Relaxed point defects in CN4Ta5 (P63/mmc)

Each is one defect in a periodic cell, named by the atoms that it adds and removes. Nearby atoms may have rearranged, and its site needn't be the most stable one. Unless it was free, the lattice is the bulk crystal's, which may come from another functional.

One C vacancy (C17N72Ta90), relaxed in r2SCAN:
179
Lattice="-8.8871 0 0 4.4435 -7.6964 0 0 0 28.5001" pbc="T T T"
C -2.969 -5.142 0
C 0 -5.131 0
C 2.969 -5.142 0
C -4.444 -2.565 0
C -1.475 -2.554 0
C 1.475 -2.554 0
C -5.938 0 0
C -2.95 0 0
Ta -1.501 -5.998 1.337
Ta 1.501 -5.998 1.337
Ta -5.925 -3.421 1.336
Ta -2.962 -3.421 1.336
Ta 0 -3.398 1.337
Ta -4.444 -0.855 1.336
Ta -4.444 -5.987 1.371
Ta -7.407 -0.855 1.371
Ta -1.48 -0.855 1.371
N -5.922 -5.131 2.84
N -2.965 -5.131 2.84
N 0 -5.131 2.836
N -7.404 -2.563 2.84
N -4.444 -2.565 2.844
N -1.483 -2.563 2.84
N -5.926 -0.003 2.84
N -2.961 -0.003 2.84
N 0 0 2.842
Ta -1.48 -5.985 4.246
Ta 1.48 -5.985 4.246
Ta -5.924 -3.42 4.243
Ta -2.963 -3.42 4.243
Ta 0 -3.422 4.246
Ta -4.444 -0.856 4.243
Ta -4.444 -5.988 4.25
Ta -7.407 -0.854 4.25
Ta -1.48 -0.854 4.25
N -2.962 -5.131 5.688
N 0 -5.131 5.69
N 2.962 -5.131 5.688
N -4.444 -2.565 5.686
N -1.481 -2.566 5.688
N 1.481 -2.566 5.688
N -5.924 0.001 5.688
N -2.963 0.001 5.688
N 0 0 5.693
Ta -4.444 -5.986 7.127
Ta -1.481 -5.986 7.126
Ta 1.481 -5.986 7.126
Ta -5.925 -3.421 7.125
Ta -2.962 -3.421 7.125
Ta 0 -3.421 7.126
Ta -7.406 -0.855 7.127
Ta -4.444 -0.855 7.125
Ta -1.481 -0.855 7.127
N -2.962 -5.131 8.562
N 0 -5.131 8.562
N 2.962 -5.131 8.562
N -4.444 -2.565 8.561
N -1.481 -2.566 8.562
N 1.481 -2.566 8.562
N -5.924 0 8.562
N -2.963 0 8.562
N 0 0 8.563
Ta -4.444 -5.986 10.005
Ta -1.481 -5.986 10.005
Ta 1.481 -5.986 10.005
Ta -5.925 -3.421 10.005
Ta -2.962 -3.421 10.005
Ta 0 -3.421 10.005
Ta -7.406 -0.855 10.005
Ta -4.444 -0.855 10.005
Ta -1.481 -0.855 10.005
N -2.962 -5.131 11.41
N 0 -5.131 11.41
N 2.962 -5.131 11.41
N -4.444 -2.565 11.41
N -1.481 -2.566 11.41
N 1.481 -2.566 11.41
N -5.925 0 11.41
N -2.962 0 11.41
N 0 0 11.41
Ta -4.444 -5.986 12.906
Ta -1.481 -5.986 12.906
Ta 1.481 -5.986 12.906
Ta -5.925 -3.421 12.906
Ta -2.962 -3.421 12.906
Ta 0 -3.421 12.906
Ta -7.406 -0.855 12.906
Ta -4.444 -0.855 12.906
Ta -1.481 -0.855 12.906
C -2.962 -5.131 14.25
C 0 -5.131 14.25
C 2.962 -5.131 14.25
C -4.444 -2.565 14.25
C -1.481 -2.566 14.25
C 1.481 -2.566 14.25
C -5.925 0 14.25
C -2.962 0 14.25
C 0 0 14.25
Ta -2.962 -6.841 15.594
Ta 0 -6.841 15.595
Ta 2.962 -6.841 15.594
Ta -4.444 -4.276 15.594
Ta -1.481 -4.276 15.595
Ta 1.481 -4.276 15.595
Ta -5.925 -1.71 15.594
Ta -2.962 -1.71 15.594
Ta 0 -1.71 15.594
N -2.962 -5.131 17.09
N 0 -5.131 17.091
N 2.962 -5.131 17.09
N -4.444 -2.565 17.091
N -1.481 -2.566 17.09
N 1.481 -2.566 17.09
N -5.925 0 17.09
N -2.962 0 17.09
N 0 0 17.09
Ta -2.962 -6.841 18.495
Ta 0 -6.841 18.496
Ta 2.962 -6.841 18.495
Ta -4.444 -4.276 18.495
Ta -1.481 -4.276 18.496
Ta 1.481 -4.276 18.496
Ta -5.925 -1.71 18.495
Ta -2.962 -1.71 18.495
Ta 0 -1.71 18.495
N -2.962 -5.131 19.938
N 0 -5.131 19.939
N 2.962 -5.131 19.938
N -4.444 -2.565 19.938
N -1.481 -2.566 19.938
N 1.481 -2.566 19.938
N -5.924 0 19.938
N -2.963 0 19.938
N 0 0 19.938
Ta -2.962 -6.841 21.373
Ta 0 -6.841 21.375
Ta 2.962 -6.841 21.373
Ta -4.444 -4.276 21.375
Ta -1.481 -4.276 21.375
Ta 1.481 -4.276 21.375
Ta -5.925 -1.71 21.375
Ta -2.963 -1.71 21.375
Ta 0 -1.711 21.373
N -2.963 -5.13 22.812
N 0 -5.131 22.814
N 2.963 -5.13 22.812
N -4.444 -2.565 22.811
N -1.482 -2.565 22.812
N 1.482 -2.565 22.812
N -5.924 -0.001 22.812
N -2.963 -0.001 22.812
N 0 0 22.807
Ta -2.964 -6.842 24.25
Ta 2.964 -6.842 24.25
Ta 0 -1.709 24.25
Ta 0 -6.841 24.257
Ta -4.444 -4.274 24.254
Ta -1.481 -4.276 24.257
Ta 1.481 -4.276 24.257
Ta -5.923 -1.711 24.254
Ta -2.964 -1.711 24.254
N -1.482 -7.694 25.661
N 1.482 -7.694 25.661
N -2.961 -5.133 25.661
N 0 -5.131 25.657
N 2.961 -5.133 25.661
N -4.444 -2.565 25.665
N -1.478 -2.566 25.661
N 1.478 -2.566 25.661
N 0 0 25.658
Ta -2.963 -6.842 27.129
Ta 2.963 -6.842 27.129
Ta 0 -1.709 27.129
Ta 0 -6.842 27.164
Ta -4.444 -4.299 27.163
Ta -1.482 -4.276 27.164
Ta 1.482 -4.276 27.164
Ta -5.945 -1.699 27.163
Ta -2.942 -1.699 27.163
